Relaxed point defects in Sc2Nb3Si4 (P21/c)

Each is one defect in a periodic cell, named by the atoms that it adds and removes. Nearby atoms may have rearranged, and its site needn't be the most stable one. Unless it was free, the lattice is the bulk crystal's, which may come from another functional.

One Sc vacancy (Nb18Sc11Si24), relaxed in r2SCAN:
53
Lattice="-2.1667 -6.8985 6.3611 6.8879 -6.8985 0.0012 4.7212 6.8985 6.3624" pbc="T T T"
Sc 4.608 -4.615 0.423
Si 3.203 -3.232 2.301
Si 5.991 -6.037 2.373
Sc 1.205 -1.185 2.765
Nb -1.08 -3.453 3.184
Nb 5.796 -3.455 3.168
Sc 3.509 -5.72 3.588
Sc 3.519 1.189 3.581
Si 5.624 -7.766 4.018
Si 8.383 -3.601 4.003
Si 5.679 -0.877 3.967
Si 1.523 -3.66 4.059
Nb 3.583 -2.186 4.74
Nb 3.564 4.69 4.747
Nb 3.577 -9.111 4.755
Nb 0.058 -5.656 4.795
Nb 6.962 -5.651 4.794
Nb 6.953 1.255 4.809
Si 2.128 -7.111 5.48
Si 4.903 -4.317 5.526
Si 2.111 -0.2 5.485
Si 4.894 2.585 5.537
Si 4.901 -11.205 5.55
Si 9.011 -0.196 5.553
Sc 0.133 -2.269 5.946
Sc 7.02 -2.266 5.943
Nb 4.723 -0.003 6.348
Nb -2.161 -6.894 6.363
Nb 4.732 -6.891 6.371
Sc 2.429 -4.624 6.793
Sc 9.305 -4.646 6.777
Si 4.602 -9.439 7.233
Si 0.446 -6.691 7.239
Si 4.546 -2.588 7.172
Si 4.529 4.317 7.177
Si 7.267 -6.769 7.316
Si 7.319 0.209 7.262
Nb 2.502 -8.149 7.923
Nb 5.879 -4.681 7.945
Nb 2.52 -1.246 7.909
Nb 9.382 -1.245 7.949
Nb 5.863 -11.618 7.968
Nb 5.871 2.211 7.972
Si 3.849 -6.034 8.727
Si 1.004 -3.19 8.65
Si 7.932 -3.241 8.672
Si 3.827 0.869 8.723
Sc 5.924 -1.189 9.134
Nb 3.638 -3.446 9.541
Sc 8.205 -5.755 9.95
Si 6.237 -3.667 10.413
Si 3.443 -0.867 10.359
Sc 4.835 -2.271 12.3

One Nb vacancy (Nb17Sc12Si24), relaxed in r2SCAN:
53
Lattice="-2.1667 -6.8985 6.3611 6.8879 -6.8985 0.0012 4.7212 6.8985 6.3624" pbc="T T T"
Sc 4.61 -4.637 0.435
Si 6.135 -5.973 2.328
Si 3.201 -3.235 2.307
Sc 1.201 -1.219 2.741
Nb 5.802 -10.345 3.181
Nb 5.784 -3.442 3.196
Sc 3.542 -5.726 3.584
Sc 3.536 1.191 3.613
Si 5.614 -7.737 3.979
Si 8.38 -3.686 4.018
Si 5.603 -0.862 3.999
Si 1.512 -3.674 4.073
Nb 3.554 4.667 4.724
Nb 3.596 -9.125 4.778
Nb 0.048 -5.69 4.768
Nb 6.94 -5.634 4.814
Nb 3.566 -2.207 4.755
Nb 6.963 1.24 4.799
Si 2.117 -7.123 5.479
Si 4.901 -4.311 5.543
Si 2.106 -0.209 5.481
Si 9.026 -0.218 5.487
Si 4.912 2.577 5.541
Si 4.935 -11.232 5.586
Sc 7.018 -2.26 5.944
Sc 0.1 -2.241 5.937
Nb -2.143 -6.898 6.353
Nb 4.714 -6.9 6.366
Nb 4.716 -0.005 6.357
Sc 2.469 -4.646 6.766
Sc 9.327 -4.623 6.777
Si 4.559 -9.5 7.24
Si 7.33 -6.671 7.247
Si 0.39 -6.621 7.197
Si 4.527 -2.581 7.18
Si 7.324 0.21 7.248
Si 4.521 4.316 7.166
Nb 2.462 -8.116 7.926
Nb 2.455 -1.284 7.938
Nb 9.387 -1.232 7.946
Nb 5.871 -4.686 7.971
Nb 5.863 2.207 7.979
Si 1.018 -3.317 8.647
Si 3.839 -6.027 8.73
Si 7.931 -3.221 8.667
Si 3.814 0.85 8.707
Sc 5.924 -8.048 9.143
Sc 5.911 -1.188 9.128
Nb 3.644 -3.454 9.55
Sc 8.24 -5.701 9.963
Si 6.246 -3.655 10.428
Si 3.421 -0.879 10.35
Sc 4.832 -2.275 12.3

One Si vacancy (Nb18Sc12Si23), relaxed in r2SCAN:
53
Lattice="-2.1667 -6.8985 6.3611 6.8879 -6.8985 0.0012 4.7212 6.8985 6.3624" pbc="T T T"
Sc 4.599 -4.636 0.405
Si 3.19 -3.192 2.276
Si 6.002 -6.045 2.354
Sc 1.185 -1.169 2.776
Nb -1.084 -3.452 3.185
Nb 5.803 -3.446 3.154
Sc 3.529 -5.707 3.572
Sc 3.538 1.215 3.683
Si 5.619 -7.763 4.009
Si 5.61 -0.862 3.988
Si 1.509 -3.664 4.066
Si 8.399 -3.661 4.055
Nb 3.583 -9.116 4.728
Nb 3.571 -2.197 4.743
Nb 3.563 4.684 4.75
Nb 0.097 -5.689 4.828
Nb 6.96 -5.661 4.795
Nb 6.953 1.237 4.793
Si 4.918 -11.232 5.541
Si 2.135 -7.118 5.461
Si 4.912 -4.311 5.529
Si 2.117 -0.217 5.495
Si 9.01 -0.212 5.483
Si 4.927 2.601 5.567
Sc 7.004 -2.26 5.941
Sc 0.117 -2.276 5.963
Nb 4.723 -6.89 6.365
Nb 4.721 0.008 6.371
Nb 11.592 0.002 6.368
Sc 2.443 -4.634 6.746
Sc 9.337 -4.638 6.794
Si 4.513 -9.482 7.175
Si 4.532 -2.579 7.177
Si 7.32 0.212 7.248
Si 4.555 4.341 7.189
Si 7.317 -6.691 7.253
Nb 2.481 -8.098 7.899
Nb 2.485 -1.247 7.944
Nb 9.373 -1.247 7.931
Nb 5.849 -11.582 7.971
Nb 5.865 -4.694 7.974
Nb 5.864 2.199 7.989
Si 1.042 -3.27 8.647
Si 3.798 -6.015 8.718
Si 7.927 -3.247 8.662
Si 3.833 0.86 8.757
Sc 5.915 -8.092 9.119
Sc 5.928 -1.196 9.127
Nb 3.639 -3.445 9.549
Sc 8.235 -5.725 9.952
Si 6.237 -3.664 10.428
Si 3.452 -0.873 10.388
Sc 4.849 -2.261 12.305
